Relaxed surfaces of Ca2BiAsO6 (Cmc21)

Miller indices refer to the conventional cell with roughly a = 8.8 Å, b = 11.9 Å, c = 5.5 Å. A slab's termination, or an adsorbate's site, needn't be the most stable one. Unless it was free, the lattice is the bulk crystal's, which may come from another functional.

A (010) slab (4 As, 4 Bi, 8 Ca and 24 O atoms), relaxed in r2SCAN:
40
Lattice="5.5523 0 0 0 8.8716 0 0 0 26.8206" pbc="T T F"
O 3.689 1.434 7.829
O 3.689 7.437 7.829
O 1.332 0 8.366
As 3.024 0 8.392
Ca 5.483 1.602 9.286
Bi 2.815 4.436 9.305
Ca 5.483 7.27 9.286
O 3.629 0 10.05
O 1.409 3.089 10.306
O 1.409 5.782 10.306
O 4.173 3.109 10.424
O 4.173 5.762 10.424
O 0.846 0 11.091
Bi 0.006 4.436 11.461
Ca 2.767 1.721 11.661
Ca 2.767 7.15 11.661
As 0.216 0 12.678
O 4.084 0 12.753
O 0.884 1.393 13.374
O 3.66 3.043 13.446
O 3.66 5.829 13.446
O 0.884 7.479 13.374
O 1.308 4.436 14.068
As 2.992 4.436 14.143
Ca 5.543 2.714 15.16
Ca 5.543 6.157 15.16
Bi 2.782 0 15.359
O 3.622 4.436 15.73
O 1.397 1.326 16.397
O 1.397 7.545 16.397
O 4.185 1.346 16.514
O 4.185 7.525 16.514
O 0.853 4.436 16.771
Bi 0.039 0 17.515
Ca 2.707 2.834 17.534
Ca 2.707 6.038 17.534
As 0.248 4.436 18.429
O 4.108 4.436 18.454
O 0.913 3.001 18.991
O 0.913 5.87 18.991

A (130) slab (6 As, 6 Bi, 12 Ca and 36 O atoms), relaxed in r2SCAN:
60
Lattice="5.5523 0 0 0 14.5826 0 0 0 25.1107" pbc="T T F"
O 3.679 0.26 7.673
O 1.433 8.477 7.759
Ca 2.728 10.374 7.885
Bi 2.795 3.567 7.957
O 4.213 5.181 8.321
O 1.533 5.181 8.52
O 4.255 8.852 8.561
O 3.644 12.206 8.623
O 1.307 13.697 8.726
As 2.991 13.788 8.762
Ca 2.853 6.898 8.969
As 0.342 8.921 8.979
Ca 5.441 0.986 9.102
O 0.811 10.547 9.235
O 1.332 2.687 9.383
O 4.096 2.772 9.509
Bi 5.538 4.474 9.826
O 0.712 7.984 10.324
Ca 5.517 12.477 10.251
O 3.631 14.263 10.289
Ca 2.682 2.152 11.197
O 3.572 6.631 11.18
O 0.842 0.223 11.292
Bi 2.726 10.071 11.609
O 1.383 11.743 11.984
O 4.16 11.747 11.996
O 3.568 4.058 12.293
O 1.254 5.589 12.372
As 2.937 5.623 12.386
Ca 5.507 7.544 12.537
Ca 2.731 13.526 12.574
As 0.161 0.864 12.725
O 4.03 0.898 12.739
O 0.792 2.429 12.818
O 1.384 9.322 13.115
O 4.16 9.326 13.127
Bi 5.502 10.999 13.502
O 3.618 6.264 13.818
Ca 5.459 4.335 13.914
O 0.796 14.438 13.931
O 0.854 6.807 14.822
O 3.488 13.086 14.787
Ca 2.741 8.592 14.86
Bi 2.762 2.013 15.285
O 1.32 3.715 15.602
O 4.108 3.8 15.728
O 3.587 10.522 15.876
Ca 2.665 5.501 16.009
As 3.118 12.148 16.131
Ca 0.077 14.172 16.141
As 0.215 7.282 16.349
O 4.083 7.372 16.385
O 0.868 8.864 16.488
O 4.31 1.305 16.591
O 1.479 12.217 16.55
O 1.437 1.306 16.79
Bi 0.019 2.919 17.154
Ca 5.504 10.696 17.226
O 0.903 6.227 17.438
O 4.209 12.593 17.351

A (110) slab (4 As, 4 Bi, 8 Ca and 24 O atoms), relaxed in r2SCAN:
40
Lattice="5.5523 0 0 0 7.4325 0 0 0 28.5128" pbc="T T F"
O 0.891 5.647 7.674
O 0.646 1.123 7.772
Ca 0.183 3.371 7.91
As 0.23 7.042 8.409
O 4.117 6.913 8.525
Ca 2.716 5.416 9.42
O 4.185 3.46 9.482
O 1.451 3.509 9.686
Bi 2.721 1.753 10.026
O 0.952 6.962 9.98
Bi 5.483 3.505 11.319
O 3.674 5.94 11.472
O 4.149 1.818 11.727
O 1.384 1.88 11.788
Ca 0.016 0.032 12.066
O 1.322 5.657 12.946
As 3.009 5.691 13.011
Ca 2.767 2.058 13.596
O 3.643 4.263 13.668
O 3.675 6.943 13.954
O 0.899 0.49 14.559
O 0.867 3.17 14.844
Ca 5.543 5.375 14.917
As 0.233 1.741 15.502
O 4.099 1.775 15.567
Ca 2.792 7.4 16.447
O 4.16 5.552 16.725
O 1.373 5.614 16.786
O 0.898 1.493 17.041
Bi 2.706 3.928 17.194
O 3.728 0.471 18.533
Bi 5.497 5.68 18.487
O 4.227 3.924 18.827
O 1.409 3.972 19.031
Ca 5.492 2.016 19.093
O 1.341 0.519 19.988
As 3.006 0.39 20.104
Ca 2.959 4.062 20.603
O 3.423 6.31 20.741
O 3.667 1.785 20.838

A (221) slab (8 As, 8 Bi, 16 Ca and 48 O atoms), relaxed in r2SCAN with the first 33 atoms held:
80
Lattice="7.4325 0 0 2.1377 13.1902 0 0 0 27.3204" pbc="T T F"
As 1.743 3.238 11.483
Bi 3.922 6.2 11.456
Ca 4.198 12.835 11.492
O 6.932 0.602 11.775
O 4.262 0.387 11.941
Ca 5.373 2.684 11.896
Bi 5.648 9.23 11.874
Ca 7.403 5.836 12.123
As 7.827 12.692 12.168
O 4.001 10.692 12.267
O 3.171 3.402 12.383
O 7.933 3.341 12.647
O 5.57 7.167 12.621
O 1.513 9.279 13.503
O 1.744 6.493 13.569
O 8.058 12.375 13.818
O 3.957 13.011 13.792
O 5.613 9.522 14.092
Ca 7.462 1.167 14.261
O 5.688 2.756 14.255
Ca 2.06 4.319 14.488
As 1.743 7.913 14.48
Bi 3.922 10.874 14.453
O 6.932 5.276 14.772
Bi 3.51 0.714 14.871
O 4.262 5.062 14.937
Ca 5.373 7.358 14.892
Ca 7.403 10.51 15.119
As 5.689 4.176 15.165
O 1.863 2.176 15.263
O 3.171 8.076 15.379
O 7.933 8.015 15.644
O 5.57 11.841 15.618
O 4.079 10.481 7.576
O 1.69 0.171 7.803
O 3.811 3.485 8.01
O 5.546 0.058 8.159
O 8.125 6.645 8.162
Ca 2.194 5.002 8.424
As 3.991 11.838 8.524
Ca 4.096 8.454 8.593
Bi 4.014 1.32 8.762
Bi 5.525 4.506 8.802
O 6.428 8.812 8.821
O 1.656 9.185 8.914
Ca 7.504 11.135 8.89
O 4.01 6.115 9.088
As 7.886 7.991 9.134
Ca 7.341 0.88 9.247
O 5.38 11.927 9.534
O 5.707 2.456 9.645
O 2.7 11.828 9.672
O 1.737 1.853 10.515
O 1.5 4.608 10.505
O 8.004 7.636 10.792
O 3.924 8.314 10.822
O 5.584 4.859 10.949
O 7.831 11.297 11.214
Ca 2.142 9.702 11.319
O 6.789 0.785 16.411
O 9.163 11.17 16.544
O 1.813 4.565 16.7
O 5.95 3.849 16.804
O 3.424 0.986 17.061
O 5.586 7.337 17.095
Ca 7.541 6.077 17.196
As 9.162 12.618 17.449
Bi 1.806 2.368 17.472
O 6.867 9.828 17.495
Ca 2.081 9.022 17.617
Bi 3.419 5.46 17.793
Ca 5.223 1.935 17.934
Ca 5.448 11.838 17.881
O 4.278 9.644 18.032
O 1.935 6.86 18.228
As 5.726 8.715 18.153
O 3.236 12.775 18.176
O 3.434 3.342 18.506
O 7.799 12.793 18.45
O 6.178 8.104 19.601
